Relaxed crystal structures

Sr2YSnN3 (P63mc), relaxed in r2SCAN:
{"group": "P6_3mc", "cell": {"a": 3.538, "c": 23.786}, "sites": [["Sr", "2b", "1/3", "2/3", 0], ["Sr", "2b", "1/3", "2/3", 0.2618], ["Y", "2a", 0, 0, 0.3808], ["Sn", "2b", "1/3", "2/3", 0.6267], ["N", "2a", 0, 0, 0.0837], ["N", "2b", "1/3", "2/3", 0.4363], ["N", "2b", "1/3", "2/3", 0.819]]}

Sr2YSnN3 (P42/mcm), relaxed in r2SCAN:
{"group": "P4_2/mcm", "cell": {"a": 10.219, "c": 5.26}, "sites": [["Sn", "4i", 0.1561, 0.1561, 0], ["Y", "4i", 0.3836, 0.3836, 0], ["Sr", "8n", 0.3837, 0.8703, 0], ["N", "8n", 0.3614, 0.1391, 0], ["N", "4j", 0.3852, 0.3852, 0.5]]}

Sr2YSnN3 (I-42m), relaxed in r2SCAN:
{"group": "I-42m", "cell": {"a": 10.149, "c": 10.554}, "sites": [["Sn", "8i", 0.1515, 0.1515, 0.1553], ["Y", "8i", 0.3754, 0.3754, 0.1057], ["Sr", "16j", 0.1222, 0.3802, 0.3778], ["N", "8i", 0.122, 0.122, 0.3868], ["N", "16j", 0.3672, 0.146, 0.1371]]}

Sr2YSnN3 (P21/m), relaxed in r2SCAN:
{"group": "P2_1/m", "cell": {"a": 7.342, "b": 3.568, "c": 10.344, "beta": 82.06}, "sites": [["Sn", "2e", 0.7908, 0.25, 0.8282], ["Sr", "2e", 0.3439, 0.25, 0.8887], ["Sr", "2e", 0.1089, 0.75, 0.6175], ["Y", "2e", 0.5919, 0.75, 0.6159], ["N", "2e", 0.5946, 0.75, 0.8574], ["N", "2e", 0.8286, 0.25, 0.6253], ["N", "2e", 0.3728, 0.25, 0.625]]}

Sr2YSnN3 (P21/m), relaxed in r2SCAN:
{"group": "P2_1/m", "cell": {"a": 6.331, "b": 3.545, "c": 11.827, "beta": 80.87}, "sites": [["Sn", "2e", 0.2896, 0.75, -0.012], ["Sr", "2e", -0.0026, 0.25, 0.2592], ["Sr", "2e", 0.4811, 0.75, 0.2603], ["Y", "2e", 0.7494, 0.75, 0.497], ["N", "2e", 0.3624, 0.25, 0.0873], ["N", "2e", 0.6229, 0.25, 0.3821], ["N", "2e", 0.1188, 0.75, 0.3807]]}

Sr2YSnN3 (P-4m2), relaxed in r2SCAN:
{"group": "P-4m2", "cell": {"a": 7.243, "c": 10.165}, "sites": [["Sn", "4j", 0.2843, 0, 0.1554], ["Sr", "4k", 0.265, 0.5, 0.1277], ["Sr", "4j", 0.2508, 0, 0.615], ["Y", "4k", 0.2565, 0.5, 0.6184], ["N", "4k", 0.2293, 0.5, 0.8629], ["N", "4j", 0.273, 0, 0.3661], ["N", "4k", 0.2664, 0.5, 0.3779]]}

Sr2YSnN3 (P21/m), relaxed in r2SCAN:
{"group": "P2_1/m", "cell": {"a": 7.342, "b": 3.598, "c": 50.493, "beta": 88.25}, "sites": [["Sn", "2e", 0.2345, 0.75, 0.0352], ["Sn", "2e", 0.7173, 0.75, 0.1171], ["Sn", "2e", 0.2187, 0.25, 0.1875], ["Sn", "2e", 0.7012, 0.25, 0.2692], ["Sn", "2e", 0.1757, 0.75, 0.3398], ["Sr", "2e", 0.6714, 0.75, 0.0225], ["Sr", "2e", 0.1488, 0.75, 0.1298], ["Sr", "2e", 0.7873, 0.25, 0.1747], ["Sr", "2e", 0.2661, 0.25, 0.2822], ["Sr", "2e", 0.6126, 0.75, 0.327], ["Sr", "2e", 0.9587, 0.25, 0.0743], ["Sr", "2e", 0.4579, 0.25, 0.078], ["Sr", "2e", 0.4779, 0.75, 0.2265], ["Sr", "2e", 0.9776, 0.75, 0.2303], ["Sr", "2e", 0.8927, 0.25, 0.3805], ["Y", "2e", 0.409, 0.25, 0.3824], ["Y", "2e", 0.1422, 0.75, 0.429], ["Y", "2e", 0.6434, 0.75, 0.4291], ["Y", "2e", 0.381, 0.25, 0.4763], ["Y", "2e", 0.8808, 0.25, 0.4763], ["N", "2e", 0.4248, 0.25, 0.028], ["N", "2e", 0.9046, 0.25, 0.1242], ["N", "2e", 0.0316, 0.75, 0.1803], ["N", "2e", 0.5106, 0.75, 0.2764], ["N", "2e", 0.3637, 0.25, 0.3332], ["N", "2e", 0.2142, 0.75, 0.077], ["N", "2e", 0.7145, 0.75, 0.0753], ["N", "2e", 0.2215, 0.25, 0.2293], ["N", "2e", 0.7219, 0.25, 0.2275], ["N", "2e", 0.1705, 0.75, 0.3813], ["N", "2e", 0.6261, 0.75, 0.3801], ["N", "2e", 0.3864, 0.25, 0.4292], ["N", "2e", 0.8865, 0.25, 0.4299], ["N", "2e", 0.1301, 0.75, 0.476], ["N", "2e", 0.6281, 0.75, 0.4762]]}

Sr2YSnN3 (P21/m), relaxed in r2SCAN:
{"group": "P2_1/m", "cell": {"a": 7.229, "b": 3.552, "c": 10.738, "beta": 101.16}, "sites": [["Sn", "2e", 0.7215, 0.25, 0.8326], ["Sr", "2e", 0.2892, 0.25, 0.895], ["Y", "2e", 0.914, 0.75, 0.6049], ["Sr", "2e", 0.4118, 0.75, 0.6205], ["N", "2e", 0.5308, 0.75, 0.8643], ["N", "2e", 0.686, 0.25, 0.6347], ["N", "2e", 0.1337, 0.25, 0.6114]]}

Sr2YSnN3 (P21/m), relaxed in r2SCAN:
{"group": "P2_1/m", "cell": {"a": 7.348, "b": 3.565, "c": 20.746, "beta": 80.34}, "sites": [["Sn", "2e", 0.203, 0.75, 0.086], ["Sn", "2e", 0.2895, 0.25, 0.412], ["Sr", "2e", 0.6513, 0.75, 0.0558], ["Sr", "2e", 0.7087, 0.25, 0.4446], ["Sr", "2e", 0.8766, 0.25, 0.19], ["Sr", "2e", 0.0666, 0.75, 0.3091], ["Y", "2e", 0.3925, 0.25, 0.1927], ["Y", "2e", 0.5839, 0.75, 0.3082], ["N", "2e", 0.3997, 0.25, 0.0717], ["N", "2e", 0.4683, 0.75, 0.4278], ["N", "2e", 0.1564, 0.75, 0.1876], ["N", "2e", 0.3434, 0.25, 0.3094], ["N", "2e", 0.6129, 0.75, 0.1871], ["N", "2e", 0.7945, 0.25, 0.3177]]}

Sr2YSnN3 (Pnma), relaxed in r2SCAN:
{"group": "Pnma", "cell": {"a": 13.037, "b": 3.522, "c": 11.504}, "sites": [["Y", "4c", 0.1131, 0.75, -0.0032], ["Sn", "4c", 0.3312, 0.25, -0.0174], ["Sr", "4c", 0.2192, 0.25, 0.2397], ["Sr", "4c", 0.9602, 0.75, 0.2557], ["N", "4c", 0.2886, 0.75, 0.0928], ["N", "4c", 0.1909, 0.25, 0.884], ["N", "4c", 0.0401, 0.25, 0.1246]]}

Sr2YSnN3 (C2/m), relaxed in r2SCAN:
{"group": "C2/m", "cell": {"a": 15.892, "b": 3.535, "c": 13.285, "beta": 134.46}, "sites": [["Sr", "2a", 0, 0, 0], ["Sr", "2c", 0, 0, 0.5], ["Sr", "4i", 0.508, 0, 0.247], ["Y", "4i", 0.2458, 0, 0.8858], ["Sn", "4i", 0.7412, 0, 0.6679], ["N", "4i", 0.3498, 0, 0.8029], ["N", "4i", 0.6293, 0, 0.7076], ["N", "4i", 0.8713, 0, 0.0634]]}

Sr2YSnN3 (P21/m), relaxed in r2SCAN:
{"group": "P2_1/m", "cell": {"a": 6.168, "b": 3.534, "c": 23.699, "beta": 89.96}, "sites": [["Sr", "2e", 0.081, 0.25, 0.2468], ["Sr", "2e", 0.0834, 0.25, 0.8791], ["Sr", "2e", 0.2554, 0.25, 0.5011], ["Sr", "2e", 0.5852, 0.25, 0.3691], ["Y", "2e", 0.4097, 0.25, 0.1161], ["Y", "2e", 0.7518, 0.25, -0.0001], ["Sn", "2e", 0.4345, 0.25, 0.7688], ["Sn", "2e", 0.905, 0.25, 0.6131], ["N", "2e", 0.1032, 0.25, 0.056], ["N", "2e", 0.4376, 0.25, 0.938], ["N", "2e", 0.5987, 0.25, 0.5713], ["N", "2e", 0.7194, 0.25, 0.1895], ["N", "2e", 0.7343, 0.25, 0.8139], ["N", "2e", 0.9352, 0.25, 0.4293]]}
